Relaxed structures from a DFT study of Al on Y's site next to interstitial H in Y2O3 (Ia-3)

They can include metastable forms, forms that only their symmetry keeps from distorting, and reference structures, such as a clean host or a free molecule. Many lattices were held, and may come from another functional. Learned potentials proposed many of the starting structures, and made any amorphous part.

A supercell with the defect (1 Al, 1 H, 48 O and 31 Y atoms, charge +1), relaxed in r2SCAN:
81
Lattice="0 10.6089 0 0 0 -10.6089 -10.6089 0 0" pbc="T T T"
Y -2.634 2.314 -10.606
Y -5.308 5.308 -10.591
Y -2.629 7.6 -10.606
Y -5.239 -0.001 -10.539
O -6.793 1.365 -9.566
O -3.809 3.926 -9.558
O -9.087 6.684 -9.558
O -1.49 9.236 -9.57
O -9.54 3.773 -9.269
O -6.343 9.112 -9.261
O -1.026 1.485 -9.247
O -4.253 6.801 -9.226
O -3.914 1.054 -9.093
O -6.694 4.237 -9.13
O -1.352 6.341 -9.113
O -9.223 9.593 -9.109
Y -5.3 2.662 -8.29
Y -10.591 7.965 -8.313
Y -8.288 5.316 -7.963
Y -2.986 5.309 -7.953
Y -7.619 10.607 -7.966
Y -2.295 10.604 -7.962
Y -0.009 2.662 -7.635
Y -5.312 7.948 -7.617
O -9.238 1.056 -6.813
O -1.379 4.26 -6.788
O -6.698 6.362 -6.768
O -3.949 9.576 -6.786
O -4.263 3.813 -6.679
O -9.547 6.848 -6.652
O -1.032 9.113 -6.68
O -6.347 1.5 -6.637
O -9.117 3.947 -6.365
O -6.827 9.236 -6.353
O -1.498 1.372 -6.335
O -3.818 6.681 -6.344
Y -7.971 2.355 -5.367
Y -0.023 0.003 -5.334
Y -2.673 2.987 -5.3
Y -5.306 5.295 -5.303
Y -0.009 5.339 -5.307
Y -7.943 7.661 -5.254
Y -2.651 8.296 -5.304
Y -5.335 10.569 -5.294
O -1.502 6.685 -4.259
O -3.899 1.368 -4.249
O -6.809 3.893 -4.247
O -9.565 1.532 -3.989
O -9.006 9.488 -3.985
O -1.041 3.8 -3.938
O -6.342 6.781 -3.929
O -4.269 9.107 -3.92
O -3.948 4.232 -3.791
O -9.228 6.413 -3.797
O -1.376 9.581 -3.826
O -6.886 0.892 -3.617
Al -8.538 0.384 -3.015
Y -5.338 2.643 -2.967
Y -10.602 7.998 -2.941
Y -2.304 5.295 -2.655
Y -3.003 10.607 -2.65
Y -7.622 5.312 -2.649
Y -0.024 2.664 -2.333
Y -5.246 7.885 -2.323
H -6.547 10.284 -2.309
O -6.624 9.625 -1.58
O -1.369 1.052 -1.508
O -9.225 4.212 -1.509
O -3.922 6.319 -1.486
O -8.975 1.177 -1.405
O -4.27 1.482 -1.364
O -6.354 3.825 -1.369
O -1.065 6.758 -1.391
O -9.709 8.926 -1.208
O -6.788 6.716 -1.062
O -1.477 3.915 -1.047
O -3.803 9.217 -1.046
Y -10.585 10.563 -0.059
Y -7.934 2.939 -0.047
Y -10.592 5.303 -0.011
Y -7.998 8.306 -0.026

A supercell with the defect (1 Al, 1 H, 48 O and 31 Y atoms, charge +1), relaxed in HSE06:
81
Lattice="0 10.6089 0 0 0 -10.6089 -10.6089 0 0" pbc="T T T"
Y -2.633 2.311 -10.607
Y -5.304 5.307 -10.593
Y -2.627 7.598 -10.605
Y -5.235 -0.001 -10.538
O -6.789 1.367 -9.566
O -3.812 3.925 -9.557
O -9.091 6.681 -9.553
O -1.486 9.234 -9.564
O -9.539 3.774 -9.266
O -6.344 9.117 -9.258
O -1.032 1.484 -9.246
O -4.252 6.797 -9.226
O -3.914 1.053 -9.096
O -6.693 4.238 -9.133
O -1.354 6.343 -9.113
O -9.222 9.587 -9.11
Y -5.298 2.661 -8.293
Y -10.592 7.965 -8.312
Y -8.291 5.314 -7.962
Y -2.989 5.307 -7.953
Y -7.617 10.606 -7.968
Y -2.293 10.606 -7.963
Y -0.01 2.661 -7.634
Y -5.31 7.947 -7.616
O -9.239 1.058 -6.813
O -1.38 4.26 -6.785
O -6.698 6.362 -6.765
O -3.948 9.572 -6.784
O -4.261 3.813 -6.68
O -9.546 6.844 -6.653
O -1.034 9.119 -6.679
O -6.35 1.496 -6.641
O -9.119 3.947 -6.367
O -6.825 9.233 -6.355
O -1.498 1.374 -6.338
O -3.821 6.68 -6.348
Y -7.972 2.356 -5.374
Y -0.029 0.008 -5.335
Y -2.673 2.992 -5.3
Y -5.303 5.294 -5.303
Y -0.009 5.34 -5.305
Y -7.937 7.65 -5.262
Y -2.649 8.297 -5.304
Y -5.335 10.565 -5.298
O -1.498 6.685 -4.257
O -3.908 1.368 -4.249
O -6.804 3.891 -4.247
O -9.572 1.55 -3.997
O -9.024 9.501 -3.988
O -1.045 3.806 -3.934
O -6.341 6.776 -3.929
O -4.266 9.106 -3.922
O -3.946 4.233 -3.792
O -9.224 6.418 -3.799
O -1.379 9.579 -3.828
O -6.894 0.891 -3.62
Al -8.552 0.4 -3.027
Y -5.337 2.644 -2.969
Y -10.599 8.001 -2.94
Y -2.299 5.297 -2.654
Y -3.006 10.607 -2.651
Y -7.617 5.312 -2.649
Y -0.025 2.669 -2.328
Y -5.24 7.881 -2.323
H -6.569 10.263 -2.294
O -6.607 9.607 -1.568
O -1.369 1.053 -1.507
O -9.223 4.214 -1.503
O -3.918 6.324 -1.484
O -8.988 1.18 -1.41
O -4.267 1.479 -1.365
O -6.354 3.827 -1.371
O -1.065 6.754 -1.39
O -9.711 8.922 -1.202
O -6.783 6.712 -1.062
O -1.472 3.915 -1.046
O -3.795 9.218 -1.048
Y -10.588 10.555 -0.06
Y -7.928 2.951 -0.042
Y -10.593 5.302 -0.008
Y -8.001 8.301 -0.022

A supercell with the defect (1 Al, 1 H, 48 O and 31 Y atoms, charge +1), relaxed in PBEsol:
81
Lattice="0 10.6089 0 0 0 -10.6089 -10.6089 0 0" pbc="T T T"
Y -2.634 2.31 -10.605
Y -5.307 5.308 -10.593
Y -2.63 7.595 -10.605
Y -5.238 0.001 -10.541
O -6.784 1.369 -9.559
O -3.82 3.924 -9.555
O -9.095 6.689 -9.56
O -1.48 9.233 -9.567
O -9.54 3.784 -9.262
O -6.345 9.12 -9.261
O -1.033 1.481 -9.243
O -4.252 6.793 -9.225
O -3.912 1.056 -9.1
O -6.697 4.236 -9.136
O -1.357 6.343 -9.118
O -9.22 9.586 -9.116
Y -5.301 2.661 -8.294
Y -10.592 7.964 -8.317
Y -8.296 5.314 -7.964
Y -2.994 5.307 -7.953
Y -7.613 10.606 -7.966
Y -2.29 10.606 -7.964
Y -0.009 2.661 -7.628
Y -5.311 7.947 -7.613
O -9.237 1.058 -6.809
O -1.382 4.258 -6.781
O -6.7 6.362 -6.765
O -3.946 9.572 -6.781
O -4.26 3.815 -6.68
O -9.546 6.834 -6.659
O -1.036 9.12 -6.683
O -6.352 1.492 -6.635
O -9.121 3.94 -6.365
O -6.817 9.231 -6.358
O -1.492 1.374 -6.339
O -3.827 6.681 -6.348
Y -7.976 2.346 -5.364
Y -0.026 0.003 -5.336
Y -2.671 2.994 -5.299
Y -5.305 5.292 -5.304
Y -0.009 5.338 -5.306
Y -7.94 7.647 -5.264
Y -2.65 8.3 -5.304
Y -5.331 10.565 -5.297
O -1.494 6.686 -4.256
O -3.903 1.369 -4.247
O -6.801 3.886 -4.243
O -9.57 1.53 -3.987
O -9.024 9.473 -4.005
O -1.043 3.809 -3.933
O -6.343 6.773 -3.929
O -4.263 9.109 -3.92
O -3.944 4.231 -3.796
O -9.224 6.414 -3.805
O -1.379 9.578 -3.832
O -6.878 0.876 -3.604
Al -8.551 0.365 -2.998
Y -5.333 2.644 -2.97
Y -10.6 7.999 -2.95
Y -2.297 5.298 -2.654
Y -7.615 5.311 -2.649
Y -3.007 10.607 -2.649
Y -0.024 2.668 -2.323
Y -5.244 7.886 -2.321
H -6.544 10.298 -2.329
O -6.612 9.627 -1.583
O -1.372 1.056 -1.5
O -9.223 4.214 -1.499
O -3.918 6.324 -1.48
O -8.992 1.195 -1.387
O -4.264 1.478 -1.364
O -6.356 3.83 -1.371
O -1.063 6.761 -1.389
O -9.691 8.951 -1.228
O -6.78 6.717 -1.066
O -1.472 3.918 -1.047
O -3.802 9.216 -1.049
Y -10.588 10.562 -0.057
Y -7.932 2.952 -0.04
Y -10.594 5.303 -0.009
Y -7.998 8.31 -0.027

A supercell with the defect (1 Al, 1 H, 48 O and 31 Y atoms, charge +1), relaxed in RPBE:
81
Lattice="0 10.6089 0 0 0 -10.6089 -10.6089 0 0" pbc="T T T"
Y -2.636 2.316 -10.605
Y -5.311 5.309 -10.591
Y -2.631 7.602 -10.606
Y -5.242 0.002 -10.542
O -6.799 1.362 -9.566
O -3.808 3.929 -9.563
O -9.083 6.684 -9.567
O -1.494 9.24 -9.575
O -9.546 3.765 -9.271
O -6.342 9.106 -9.271
O -1.026 1.494 -9.247
O -4.258 6.808 -9.23
O -3.919 1.048 -9.088
O -6.694 4.242 -9.123
O -1.352 6.336 -9.106
O -9.228 9.595 -9.103
Y -5.304 2.662 -8.289
Y -10.593 7.964 -8.312
Y -8.289 5.314 -7.962
Y -2.988 5.307 -7.953
Y -7.62 10.608 -7.966
Y -2.295 10.605 -7.961
Y -0.008 2.66 -7.632
Y -5.314 7.948 -7.62
O -9.24 1.05 -6.815
O -1.377 4.264 -6.795
O -6.696 6.357 -6.778
O -3.952 9.58 -6.795
O -4.266 3.804 -6.676
O -1.028 9.105 -6.678
O -6.344 1.507 -6.631
O -9.552 6.854 -6.65
O -9.11 3.946 -6.357
O -6.832 9.238 -6.354
O -1.5 1.366 -6.326
O -3.816 6.679 -6.343
Y -7.973 2.348 -5.358
Y -2.671 2.986 -5.299
Y -5.308 5.294 -5.305
Y -0.008 5.339 -5.307
Y -7.946 7.663 -5.253
Y -2.651 8.294 -5.305
Y -5.333 10.568 -5.297
Y -0.017 10.606 -5.332
O -3.889 1.365 -4.255
O -1.509 6.681 -4.263
O -6.814 3.895 -4.248
O -9.565 1.52 -3.975
O -8.988 9.465 -4.002
O -1.033 3.793 -3.94
O -6.339 6.788 -3.934
O -4.27 9.099 -3.925
O -3.948 4.237 -3.785
O -9.231 6.406 -3.791
O -1.371 9.583 -3.819
O -6.867 0.886 -3.608
Al -8.528 0.354 -2.984
Y -5.336 2.644 -2.967
Y -10.6 7.998 -2.943
Y -3 -0.001 -2.651
Y -2.304 5.296 -2.655
Y -7.623 5.312 -2.65
Y -0.021 2.664 -2.33
Y -5.248 7.887 -2.326
H -6.526 10.308 -2.342
O -6.635 9.643 -1.609
O -1.366 1.049 -1.512
O -9.228 4.218 -1.514
O -3.925 6.317 -1.493
O -8.96 1.187 -1.372
O -4.272 1.49 -1.362
O -6.351 3.819 -1.366
O -1.058 6.77 -1.387
O -9.692 8.956 -1.232
O -6.795 6.718 -1.06
O -1.483 3.92 -1.042
O -3.799 9.221 -1.044
Y -10.584 10.57 -0.056
Y -7.937 2.936 -0.048
Y -10.593 5.301 -0.009
Y -8 8.308 -0.03
